Relaxed structures: P-62m SrP(10-10) on Ia-3 Lu2O3(110)

3 cells of SrP(10-10) on 2 of Lu2O3(110), with [1-213] along [001]; the film is strained by +3.8% and −1.9% in the plane and −0.6% along its normal. The learned potential PET-MAD placed the film on the substrate, for up to three pairs of terminations. DFT then relaxed up to 6 Å on each side of the interface, with the rest of the substrate held and the rest of the film rigid, and the same atoms of each slab alone.

The interface (80 Lu, 120 O, 72 P and 72 Sr atoms), relaxed in r2SCAN+rVV10:
344
Lattice="5.9118 8.3605 0 -11.8235 8.3605 0 0 0 57.6" pbc="T T F"
Lu 1.667 4.94 6.632
O -5.064 4.956 6.637
O -3.636 7.742 6.56
O 5.231 7.742 6.56
O -6.857 9.109 6.559
O 2.011 9.109 6.559
O -8.02 13.316 6.637
Lu -1.288 13.3 6.632
O -0.438 5.33 6.727
O -3.394 13.69 6.727
Lu -1.708 7.018 6.844
Lu -7.609 11.172 6.824
Lu 1.258 11.172 6.824
Lu -4.664 15.379 6.844
O 1.951 2.932 6.901
O -1.005 11.293 6.901
O -2.59 3.157 6.952
Lu -4.771 9.493 7.004
Lu 4.097 9.493 7.004
O -5.546 11.518 6.952
Lu -4.627 6.384 8.138
Lu 4.241 6.384 8.138
O -9.61 8.266 8.169
O -0.742 8.266 8.169
O -6.918 6.172 8.299
O 1.949 6.173 8.299
Lu -1.437 4.136 8.389
Lu -4.393 12.496 8.389
O -0.464 2.188 8.454
Lu -7.423 8.334 8.472
Lu 1.444 8.334 8.472
O -3.42 10.548 8.454
O -2.495 6.112 8.567
O -5.451 14.472 8.567
O -5.255 8.445 8.829
O 3.612 8.445 8.829
Lu -10.188 10.306 8.77
Lu -1.321 10.306 8.77
O -7.92 10.463 8.814
O 0.948 10.463 8.814
Lu -1.287 7.152 10.131
Lu -4.243 15.513 10.131
O -2.499 3.146 10.179
O -4.913 5.439 10.152
O -5.455 11.506 10.179
O -7.869 13.799 10.152
Lu -1.303 1.327 10.343
O -0.446 5.077 10.273
Lu -4.259 9.687 10.343
O -3.402 13.438 10.273
O 1.973 3.367 10.432
Lu -7.19 5.506 10.364
Lu 1.678 5.506 10.364
O -0.983 11.727 10.432
O -8.06 7.6 10.515
O 0.807 7.6 10.515
O -11.003 9.106 10.529
O -2.136 9.106 10.529
Lu -4.619 3.291 10.58
Lu -7.575 11.652 10.58
Lu -1.674 4.319 11.933
O -2.252 6.504 11.939
O -5.079 8.356 11.854
O 3.788 8.356 11.854
Lu -4.63 12.679 11.933
O -5.208 14.865 11.939
O -8.164 10.13 12.088
O 0.703 10.13 12.088
Lu 1.478 2.09 12.173
Lu -4.434 6.27 12.173
Lu 4.434 6.27 12.173
Lu -1.478 10.451 12.173
O -0.704 2.41 12.258
O -3.659 10.771 12.258
O -6.615 6.037 12.408
O 2.252 6.037 12.408
Lu -7.194 8.222 12.414
Lu 1.674 8.222 12.414
O -3.788 4.185 12.493
O -6.744 12.545 12.493
Lu -1.282 0.906 13.743
Lu -4.238 9.267 13.743
O 2.123 3.41 13.82
O -0.832 4.946 13.828
O -0.832 11.77 13.82
O -3.788 13.306 13.828
O -10.852 9.18 13.905
O -1.985 9.18 13.905
Lu -1.674 7.038 13.984
Lu -7.586 11.219 13.984
Lu 1.282 11.219 13.984
Lu -4.63 15.399 13.984
O -3.927 7.134 14.14
O 4.941 7.134 14.14
O -8.419 7.459 14.062
O 0.449 7.459 14.062
O -6.361 9.409 14.147
O 2.507 9.409 14.147
Lu -7.586 5.364 14.224
Lu 1.282 5.364 14.224
O -3.659 4.094 15.474
O -6.615 12.454 15.474
O -0.971 2.046 15.559
Lu 1.282 2.229 15.553
O -3.927 10.406 15.559
Lu -1.674 10.589 15.553
O -6.361 6.411 15.709
O 2.507 6.411 15.709
Lu -1.478 4.18 15.794
Lu -7.39 8.361 15.794
Lu 1.478 8.361 15.794
Lu -4.434 12.541 15.794
O -8.419 10.31 15.879
O 0.449 10.31 15.879
Lu -4.238 6.132 16.034
O -1.985 6.315 16.029
Lu -7.194 14.492 16.034
O -4.941 14.675 16.029
O 0.704 4.267 16.113
O -2.252 12.627 16.113
Lu -4.238 2.997 17.364
O -8.419 7.312 17.44
O 0.449 7.312 17.44
O -10.852 9.587 17.448
O -1.985 9.587 17.448
Lu -7.194 11.357 17.364
O -6.361 9.262 17.525
O 2.507 9.262 17.525
Lu -1.282 1.322 17.604
Lu -7.194 5.503 17.604
Lu 1.674 5.503 17.604
Lu -4.238 9.683 17.604
O -3.927 7.541 17.683
O 4.941 7.541 17.683
O -2.123 3.414 17.76
O -5.079 4.951 17.768
Lu -10.542 7.454 17.844
Lu -1.674 7.454 17.844
O -5.079 11.775 17.76
O -8.035 13.311 17.768
O -2.17 12.515 19.049
O 0.796 4.196 19.134
Lu -7.599 8.51 19.165
Lu 1.314 8.516 19.187
O -8.174 10.677 19.187
O 0.726 10.668 19.186
O -2.243 5.966 19.329
O -5.229 14.299 19.329
Lu -4.43 6.261 19.381
Lu 4.425 6.26 19.393
O -6.599 6.602 19.441
Lu -1.478 10.455 19.405
Lu 1.471 2.098 19.45
O 2.258 6.597 19.491
Lu -4.266 12.357 19.635
O -0.731 1.841 19.713
Lu -1.299 4.037 19.693
O -9.729 8.332 19.698
O -0.82 8.364 19.681
O -3.674 10.154 19.666
Lu -1.272 13.434 20.9
O -4.962 4.978 21.025
Lu 1.694 5.132 21.044
O -6.802 9.086 21.082
O 2.135 9.128 21.146
O -7.883 13.352 21.093
Lu -1.637 7.158 21.157
O -3.771 7.5 21.176
O 5.084 7.587 21.151
Lu -4.625 15.416 21.213
Lu -7.572 11.191 21.298
Lu 1.319 11.235 21.278
O -0.933 11.347 21.315
O -5.424 11.578 21.331
O -3.426 13.59 21.345
O 2.004 3.008 21.382
O -2.454 3.32 21.409
O -0.507 5.345 21.477
Lu -1.661 1.243 21.626
Lu -4.677 9.46 21.562
O -9.694 8.462 22.476
O -6.913 6.25 22.578
O -0.757 8.431 22.555
Lu -4.821 6.375 22.675
O 2.124 6.351 22.714
Lu 4.262 6.433 22.686
O -3.358 10.482 22.795
Lu -7.59 8.191 22.944
Lu -4.194 12.424 22.873
O -0.497 2.335 23.043
Lu 1.371 8.348 23.044
Lu -1.382 4.362 23.12
Lu -1.276 10.356 23.165
Lu -10.088 10.353 23.252
O -7.871 10.436 23.302
O 0.977 10.585 23.303
O -5.69 13.936 23.362
O -5.343 8.339 23.485
O 3.604 8.359 23.639
O -3.254 5.389 23.724
Sr -3.13 7.733 25.238
Sr -1.244 1.598 25.281
Sr -4.844 3.765 25.314
P 0.431 4.563 25.318
P -2.262 12.391 25.268
P -0.161 6.802 25.383
Sr -6.683 9.832 25.479
P -8.791 7.741 25.634
Sr 2.707 6.614 25.662
Sr -4.935 13.947 25.662
P -10.146 9.512 25.816
P -1.441 10.336 25.829
P -3.127 2.587 27.635
P -4.303 6.103 27.64
Sr 2.279 3.379 27.746
Sr -1.326 5.183 27.706
Sr -7.37 6.178 27.687
P -5.008 8.26 27.721
P -6.327 11.801 27.732
P -7.149 13.884 27.731
P 3.441 8.793 27.818
Sr 0.316 8.935 27.767
Sr -3.38 10.848 27.858
Sr -11.257 8.041 28.016
Sr -4.959 3.942 29.834
Sr -6.938 9.519 29.84
Sr 2.864 6.728 29.948
P 0.62 4.701 30.078
P -0.2 6.872 30.074
P -9.233 7.487 30.078
P -10.053 9.659 30.074
P -1.35 10.274 30.078
P -2.171 12.446 30.074
Sr -1.343 2.099 30.249
Sr -3.313 7.673 30.249
Sr -5.284 13.247 30.249
Sr -7.255 6.279 32.218
Sr 0.628 9.066 32.218
Sr -9.225 11.853 32.218
P -3.321 3.305 32.391
P -4.14 5.477 32.395
P 3.742 8.264 32.395
P -5.291 8.879 32.391
P -6.111 11.051 32.395
P -7.262 14.453 32.391
Sr -1.033 5.349 32.565
Sr -10.886 8.136 32.565
Sr -3.004 10.923 32.565
Sr -1.605 1.99 34.7
Sr -5.256 3.826 34.701
P 0.774 4.044 34.7
Sr 2.626 6.613 34.701
P -9.079 6.831 34.7
P -0.37 7.502 34.701
Sr -3.575 7.564 34.7
Sr -7.227 9.4 34.701
P -1.196 9.618 34.7
P -10.223 10.289 34.701
Sr -5.546 13.137 34.7
P -2.34 13.075 34.701
Sr -1.033 5.348 36.838
Sr -10.886 8.135 36.838
Sr -3.003 10.921 36.838
P -3.321 3.307 37.009
P -4.141 5.479 37.005
P 3.741 8.266 37.005
P -5.292 8.881 37.009
P -6.112 11.053 37.005
P -7.262 14.455 37.009
Sr -7.254 6.279 37.18
Sr 0.628 9.066 37.18
Sr -9.225 11.853 37.18
Sr -1.343 2.099 39.149
Sr -3.314 7.673 39.149
Sr -5.284 13.246 39.149
P 0.621 4.699 39.322
P -0.199 6.871 39.325
P -9.232 7.486 39.322
P -10.052 9.658 39.325
P -1.35 10.273 39.322
P -2.169 12.444 39.325
Sr -4.974 3.956 39.496
Sr 2.908 6.743 39.496
Sr -6.945 9.53 39.496
P -3.167 2.651 41.631
Sr 2.336 3.384 41.632
Sr -1.315 5.219 41.632
P -4.311 6.108 41.632
Sr -7.516 6.17 41.632
Sr -11.168 8.006 41.632
P -5.138 8.224 41.631
P 3.572 8.895 41.632
Sr 0.366 8.957 41.632
Sr -3.286 10.793 41.632
P -6.281 11.682 41.632
P -7.108 13.798 41.631
Sr -4.974 3.954 43.769
Sr 2.908 6.741 43.769
Sr -6.945 9.528 43.769
P 0.62 4.701 43.94
P -0.2 6.872 43.936
P -9.233 7.487 43.94
P -10.053 9.659 43.936
P -1.35 10.274 43.94
P -2.171 12.446 43.936
Sr -1.343 2.099 44.111
Sr -3.313 7.673 44.111
Sr -5.284 13.247 44.111
Sr -7.255 6.279 46.08
Sr 0.628 9.066 46.08
Sr -9.225 11.853 46.08
P -3.321 3.305 46.253
P -4.14 5.477 46.256
P 3.742 8.264 46.256
P -5.291 8.879 46.253
P -6.111 11.051 46.256
P -7.262 14.453 46.253
Sr -1.033 5.349 46.427
Sr -10.886 8.136 46.427
Sr -3.004 10.923 46.427
Sr -5.298 3.83 48.485
Sr 2.585 6.616 48.485
Sr -7.268 9.403 48.485
Sr -1.616 2 48.566
Sr -3.587 7.573 48.566
Sr -5.557 13.147 48.566
P 0.804 4.06 48.669
P -9.049 6.847 48.669
P -0.412 7.492 48.669
P -1.167 9.633 48.669
P -10.265 10.279 48.669
P -2.382 13.066 48.669
P -3.383 3.326 50.725
Sr -1.199 5.279 50.695
P -4.118 5.428 50.725
Sr -11.052 8.066 50.695
P 3.764 8.214 50.725
P -5.354 8.9 50.725
Sr -3.17 10.853 50.695
P -6.088 11.001 50.725
P -7.325 14.474 50.725
Sr -6.872 6.407 50.931
Sr 1.011 9.193 50.931
Sr -8.842 11.98 50.931

The strained slab of P-62m SrP(10-10) alone (72 P and 72 Sr atoms), relaxed in r2SCAN+rVV10:
144
Lattice="5.9118 8.3605 0 -11.8235 8.3605 0 0 0 40.32" pbc="T T F"
Sr -1.045 2.204 7.397
Sr -3.016 7.778 7.397
Sr -4.987 13.351 7.397
P 0.475 4.693 7.592
P -0.265 6.803 7.596
P -9.378 7.48 7.591
P -10.118 9.59 7.596
P -1.496 10.267 7.592
P -2.236 12.377 7.596
Sr -5.242 3.857 7.651
Sr 2.64 6.644 7.651
Sr -7.213 9.431 7.651
P -3.213 2.637 9.655
Sr 2.233 3.368 9.749
P -4.434 6.086 9.655
Sr -7.62 6.154 9.749
P -5.183 8.211 9.655
Sr 0.262 8.941 9.749
P 3.449 8.873 9.655
P -6.404 11.659 9.655
P -7.154 13.784 9.655
Sr -1.432 5.202 9.837
Sr -11.285 7.989 9.837
Sr -3.403 10.776 9.837
Sr -5.06 3.931 11.871
Sr 2.823 6.717 11.871
Sr -7.03 9.504 11.871
P 0.541 4.681 12.075
P -0.28 6.853 12.071
P -9.312 7.468 12.075
P -10.133 9.639 12.071
P -1.43 10.255 12.075
P -2.25 12.426 12.071
Sr -1.422 2.079 12.246
Sr -3.393 7.653 12.246
Sr -5.363 13.227 12.246
Sr -7.335 6.26 14.215
Sr 0.548 9.046 14.215
Sr -9.305 11.833 14.215
P -3.4 3.286 14.388
P -4.22 5.458 14.391
P 3.663 8.245 14.391
P -5.371 8.859 14.388
P -6.19 11.031 14.391
P -7.341 14.433 14.388
Sr -1.113 5.33 14.562
Sr -10.966 8.117 14.562
Sr -3.083 10.903 14.562
Sr -1.685 1.97 16.698
Sr -5.336 3.806 16.698
P 0.695 4.024 16.697
Sr 2.546 6.593 16.698
P -9.159 6.811 16.697
Sr -3.655 7.544 16.698
P -0.449 7.482 16.698
Sr -7.307 9.38 16.698
P -1.276 9.598 16.697
P -10.302 10.269 16.698
Sr -5.626 13.118 16.698
P -2.42 13.056 16.698
Sr -1.113 5.328 18.835
Sr -10.966 8.115 18.835
Sr -3.083 10.902 18.835
P -3.401 3.288 19.006
P -4.221 5.459 19.002
P 3.662 8.246 19.002
P -5.371 8.861 19.006
P -6.191 11.033 19.002
P -7.342 14.435 19.006
Sr -7.334 6.26 19.177
Sr 0.548 9.047 19.177
Sr -9.305 11.834 19.177
Sr -1.423 2.079 21.146
Sr -3.393 7.653 21.146
Sr -5.364 13.227 21.146
P 0.541 4.679 21.319
P -0.279 6.851 21.322
P -9.312 7.466 21.319
P -10.132 9.638 21.322
P -1.43 10.253 21.319
P -2.249 12.425 21.322
Sr -5.054 3.936 21.492
Sr 2.828 6.723 21.492
Sr -7.025 9.51 21.492
P -3.247 2.631 23.628
Sr 2.257 3.364 23.628
Sr -1.395 5.2 23.629
P -4.391 6.089 23.628
Sr -7.596 6.151 23.628
Sr -11.248 7.986 23.629
P -5.217 8.205 23.628
Sr 0.286 8.938 23.628
P 3.492 8.875 23.628
Sr -3.365 10.773 23.629
P -6.361 11.662 23.628
P -7.188 13.778 23.628
Sr -5.054 3.935 25.766
Sr 2.829 6.721 25.766
Sr -7.024 9.508 25.766
P 0.541 4.681 25.937
P -0.28 6.853 25.933
P -9.312 7.468 25.937
P -10.133 9.639 25.933
P -1.43 10.255 25.937
P -2.25 12.426 25.933
Sr -1.422 2.079 26.108
Sr -3.393 7.653 26.108
Sr -5.363 13.227 26.108
Sr -7.335 6.26 28.077
Sr 0.548 9.046 28.077
Sr -9.305 11.833 28.077
P -3.4 3.286 28.25
P -5.371 8.859 28.25
P -7.341 14.433 28.25
P -4.22 5.458 28.253
P 3.663 8.245 28.253
P -6.19 11.031 28.253
Sr -1.113 5.33 28.423
Sr -10.966 8.117 28.423
Sr -3.083 10.903 28.423
Sr -5.377 3.81 30.482
Sr 2.505 6.597 30.482
Sr -7.348 9.384 30.482
Sr -1.696 1.98 30.563
Sr -3.666 7.554 30.563
Sr -5.637 13.127 30.563
P 0.724 4.04 30.666
P -9.129 6.827 30.666
P -0.491 7.472 30.666
P -1.246 9.614 30.666
P -10.344 10.259 30.666
P -2.462 13.046 30.666
P -3.463 3.307 32.722
Sr -1.279 5.26 32.692
P -4.197 5.408 32.722
Sr -11.132 8.046 32.692
P 3.685 8.195 32.722
P -5.434 8.88 32.722
Sr -3.249 10.833 32.692
P -6.168 10.982 32.722
P -7.404 14.454 32.722
Sr -6.951 6.387 32.928
Sr 0.931 9.174 32.928
Sr -8.922 11.96 32.928

The interface (80 Lu, 120 O, 72 P and 72 Sr atoms), relaxed in r2SCAN+rVV10:
344
Lattice="5.9118 8.3605 0 -11.8235 8.3605 0 0 0 57.6" pbc="T T F"
O 0.826 4.126 6.529
O -2.13 12.486 6.529
O -8.106 10.649 6.613
O 0.762 10.649 6.613
O -2.43 5.718 6.752
O -6.493 6.754 6.77
O 2.374 6.754 6.77
Lu -7.642 8.573 6.76
Lu 1.225 8.573 6.76
O -5.386 14.079 6.752
Lu 1.488 2.146 6.934
Lu -1.467 10.507 6.934
Lu -4.407 6.322 6.97
Lu 4.46 6.322 6.97
O -0.664 1.874 7.121
Lu -1.201 4.028 7.112
O -3.62 10.235 7.121
Lu -4.157 12.388 7.112
O -9.637 8.367 7.153
O -0.769 8.367 7.153
Lu -7.2 5.172 8.201
Lu 1.668 5.172 8.201
O -4.957 5.049 8.512
Lu -1.661 7.018 8.531
O -3.788 7.588 8.483
O 5.08 7.588 8.483
O -6.746 9.131 8.541
O 2.121 9.131 8.541
O -7.913 13.41 8.512
Lu -4.617 15.379 8.531
Lu -7.57 11.251 8.616
Lu 1.298 11.251 8.616
O 1.997 2.998 8.811
O -2.498 3.281 8.779
O -0.438 5.22 8.768
O -0.959 11.359 8.811
O -5.454 11.641 8.779
O -3.393 13.58 8.768
Lu -1.642 1.225 8.875
Lu -4.598 9.585 8.875
O -9.585 8.261 10.131
O -0.718 8.261 10.131
O -6.9 6.208 10.209
O 1.968 6.208 10.209
Lu -4.64 6.411 10.258
Lu 4.228 6.411 10.258
O -0.435 2.232 10.404
O -3.391 10.593 10.404
Lu -1.466 4.191 10.475
Lu -7.395 8.357 10.49
Lu 1.472 8.357 10.49
Lu -4.421 12.552 10.475
O -2.509 6.129 10.551
O -5.465 14.489 10.551
Lu -10.138 10.319 10.703
Lu -1.271 10.319 10.703
O -7.888 10.516 10.71
O 0.979 10.516 10.71
O -5.194 8.432 10.815
O 3.674 8.432 10.815
O -2.507 3.132 12.137
O -4.941 5.407 12.145
Lu -10.15 7.177 12.061
Lu -1.282 7.177 12.061
O -5.463 11.492 12.137
O -7.896 13.767 12.145
O -0.449 5.082 12.222
O -3.405 13.442 12.222
Lu -1.282 1.322 12.301
Lu -7.194 5.503 12.301
Lu 1.674 5.503 12.301
Lu -4.238 9.683 12.301
O 1.985 3.361 12.38
O -0.971 11.721 12.38
Lu -4.63 3.274 12.541
O -8.035 7.595 12.457
O 0.832 7.595 12.457
O -10.991 9.131 12.465
O -2.123 9.131 12.465
Lu -7.586 11.634 12.541
O -5.079 8.356 13.791
O 3.788 8.356 13.791
Lu -1.674 4.319 13.871
O -2.252 6.504 13.876
Lu -4.63 12.679 13.871
O -5.208 14.865 13.876
O -8.164 10.13 14.026
O 0.703 10.13 14.026
Lu 1.478 2.09 14.111
Lu -4.434 6.27 14.111
Lu 4.434 6.27 14.111
Lu -1.478 10.451 14.111
O -0.704 2.41 14.196
O -3.659 10.771 14.196
O -6.615 6.037 14.346
O 2.252 6.037 14.346
O -3.788 4.185 14.431
Lu -7.194 8.222 14.351
Lu 1.674 8.222 14.351
O -6.744 12.545 14.431
Lu -1.282 0.906 15.681
Lu -4.238 9.267 15.681
O 2.123 3.41 15.758
O -0.832 4.946 15.766
O -10.852 9.18 15.842
O -1.985 9.18 15.842
O -0.832 11.77 15.758
O -3.788 13.306 15.766
Lu -1.674 7.038 15.921
Lu -7.586 11.219 15.921
Lu 1.282 11.219 15.921
Lu -4.63 15.399 15.921
O -8.419 7.459 16
O 0.449 7.459 16
O -3.927 7.134 16.077
O 4.941 7.134 16.077
O -6.361 9.409 16.085
O 2.507 9.409 16.085
Lu -7.586 5.364 16.162
Lu 1.282 5.364 16.162
O -3.659 4.094 17.412
O -6.615 12.454 17.412
O -0.971 2.046 17.497
Lu 1.282 2.229 17.491
O -3.927 10.406 17.497
Lu -1.674 10.589 17.491
O -6.361 6.411 17.646
O 2.507 6.411 17.646
Lu -1.478 4.18 17.732
Lu -7.39 8.361 17.732
Lu 1.478 8.361 17.732
Lu -4.434 12.541 17.732
O -8.419 10.31 17.817
O 0.449 10.31 17.817
Lu -4.238 6.132 17.972
O -1.985 6.315 17.966
Lu -7.194 14.492 17.972
O -4.941 14.675 17.966
O 0.704 4.267 18.051
O -2.252 12.627 18.051
Lu -4.23 3.012 19.296
O -8.437 7.281 19.337
O -10.872 9.519 19.327
Lu -7.183 11.358 19.283
O 0.454 7.325 19.364
O -6.34 9.273 19.398
O 2.51 9.274 19.427
O -1.977 9.636 19.416
Lu -1.292 1.305 19.524
Lu -7.165 5.507 19.516
Lu 1.675 5.522 19.507
O -3.9 7.554 19.643
Lu -4.22 9.703 19.571
O -2.126 3.442 19.717
O -5.052 4.96 19.711
O 4.925 7.505 19.655
O -8.055 13.292 19.693
Lu -1.669 7.492 19.77
O -5.065 11.813 19.751
Lu -4.66 15.784 19.764
O 0.796 4.176 20.972
Lu -7.572 8.483 21.021
O -8.213 10.655 21.026
Lu 1.349 8.51 21.097
O 0.734 10.723 21.135
O -2.163 12.63 21.1
Lu 1.461 2.074 21.277
O -2.166 6.032 21.32
O 2.224 6.548 21.438
O -6.555 6.6 21.354
Lu -1.454 10.521 21.421
O -5.236 14.322 21.354
Lu -7.45 14.538 21.45
O -0.683 1.906 21.509
Lu -4.38 6.287 21.453
Lu -1.315 4.095 21.629
O -9.729 8.373 21.646
O -3.607 10.3 21.602
O -0.766 8.451 21.653
Lu -4.302 12.407 21.687
O -6.521 9.206 22.621
Lu 1.645 4.894 22.753
Lu -7.178 5.167 22.799
O 2.356 9.207 22.797
O -3.647 7.598 22.995
O 4.923 7.56 22.961
Lu -4.784 15.569 23.043
Lu -1.491 7.233 23.123
Lu -7.705 11.012 23.087
Lu 1.344 11.154 23.137
Lu -1.621 1.214 23.247
O 1.927 2.871 23.178
O -4.973 5.028 23.18
O -8.039 13.25 23.18
O -2.406 3.311 23.3
Lu -4.651 9.519 23.303
O -0.918 11.476 23.307
O -5.506 11.64 23.281
O -0.317 5.404 23.408
O -3.207 14.129 23.564
Sr 3.051 6.944 24.954
Sr -4.048 6.401 25.164
P 0.5 8.939 25.316
Sr -0.756 3.93 25.37
P -11.162 8.727 25.469
P -1.809 8.723 25.451
P -7.551 9.403 25.634
Sr -6.157 12.158 25.638
Sr -0.922 11.498 25.731
Sr -9.095 6.733 25.814
P -5.318 9.159 25.883
P -1.412 1.007 25.953
P 1.272 4.93 27.614
P 3.526 5.055 27.612
P -4.812 4.8 27.681
P -2.551 4.928 27.689
Sr -9.509 10.405 27.667
Sr -0.557 7.398 27.761
Sr 2.347 10.27 27.751
Sr -3.529 10.237 27.944
P -4.568 13.243 27.904
P -2.329 13.19 27.895
Sr -6.434 15.768 27.946
Sr -6.464 7.478 27.954
Sr -0.59 3.61 29.834
Sr -6.528 11.968 29.899
Sr -0.538 11.93 29.99
P -11.233 9.077 30.116
P -7.642 9.127 30.121
P -5.322 9.077 30.116
P -1.731 9.127 30.121
P 0.59 9.077 30.116
P 4.181 9.127 30.121
Sr -3.529 6.409 30.292
Sr 2.383 6.409 30.292
Sr -3.529 14.77 30.292
Sr -9.441 10.589 32.26
Sr -3.529 10.589 32.26
Sr 2.383 10.589 32.26
P -5.323 4.897 32.437
P -1.733 4.946 32.433
P 0.588 4.897 32.437
P -7.644 13.307 32.433
P -5.323 13.258 32.437
P -1.732 13.307 32.433
Sr -6.48 7.784 32.607
Sr -0.568 7.784 32.607
Sr 5.344 7.784 32.607
Sr -0.597 3.295 34.743
Sr -3.545 6.125 34.743
Sr 2.367 6.125 34.743
P -10.583 9.127 34.743
P -8.313 9.053 34.742
P -4.672 9.127 34.743
P -2.401 9.053 34.742
P 1.24 9.127 34.743
P 3.511 9.053 34.742
Sr -6.508 11.655 34.743
Sr -0.596 11.655 34.743
Sr -3.545 14.486 34.743
Sr -6.481 7.784 36.88
Sr -0.57 7.784 36.88
Sr 5.342 7.784 36.88
P -5.322 4.897 37.047
P 0.59 4.897 37.047
P -5.322 13.257 37.047
P -1.731 4.947 37.051
P -7.642 13.307 37.051
P -1.731 13.307 37.051
Sr -9.441 10.589 37.223
Sr -3.529 10.589 37.223
Sr 2.383 10.589 37.223
Sr -3.529 6.409 39.191
Sr 2.383 6.409 39.191
Sr -3.529 14.769 39.191
P -11.235 9.078 39.368
P -7.644 9.126 39.364
P -5.323 9.078 39.368
P -1.733 9.126 39.364
P 0.588 9.078 39.368
P 4.179 9.126 39.364
Sr -0.568 3.604 39.538
Sr -6.48 11.964 39.538
Sr -0.568 11.964 39.538
P -4.672 4.947 41.674
P -2.401 4.873 41.673
P 1.24 4.947 41.674
Sr -6.508 7.475 41.674
Sr -0.597 7.475 41.674
Sr -9.456 10.306 41.674
Sr -3.545 10.306 41.674
Sr 2.367 10.306 41.674
P -8.313 13.233 41.673
P -2.401 13.233 41.673
P -4.672 13.307 41.674
Sr -6.508 15.835 41.674
Sr -0.57 3.603 43.811
Sr -6.481 11.964 43.811
Sr -0.57 11.964 43.811
P -11.233 9.077 43.978
P -7.642 9.127 43.982
P -5.322 9.077 43.978
P -1.731 9.127 43.982
P 0.59 9.077 43.978
P 4.181 9.127 43.982
Sr -3.529 6.409 44.154
Sr 2.383 6.409 44.154
Sr -3.529 14.77 44.154
Sr -9.441 10.589 46.122
Sr -3.529 10.589 46.122
Sr 2.383 10.589 46.122
P -5.323 4.897 46.299
P -1.733 4.946 46.295
P 0.588 4.897 46.299
P -7.644 13.307 46.295
P -5.323 13.258 46.299
P -1.732 13.307 46.295
Sr -6.48 7.784 46.469
Sr -0.568 7.784 46.469
Sr 5.344 7.784 46.469
Sr -0.579 3.257 48.528
Sr -6.491 11.617 48.528
Sr -0.579 11.617 48.528
Sr -3.532 6.118 48.608
Sr 2.38 6.118 48.608
Sr -3.532 14.478 48.608
P -10.578 9.084 48.711
P -8.308 9.086 48.712
P -4.667 9.084 48.711
P -2.396 9.086 48.712
P 1.245 9.084 48.711
P 3.516 9.086 48.712
Sr -6.491 7.604 50.737
Sr -0.579 7.604 50.737
Sr 5.333 7.604 50.737
P -5.378 4.902 50.767
P -1.692 4.894 50.767
P 0.534 4.902 50.767
P -7.604 13.254 50.767
P -5.378 13.262 50.767
P -1.692 13.254 50.767
Sr -3.537 2.632 50.973
Sr -9.449 10.992 50.973
Sr -3.537 10.992 50.973
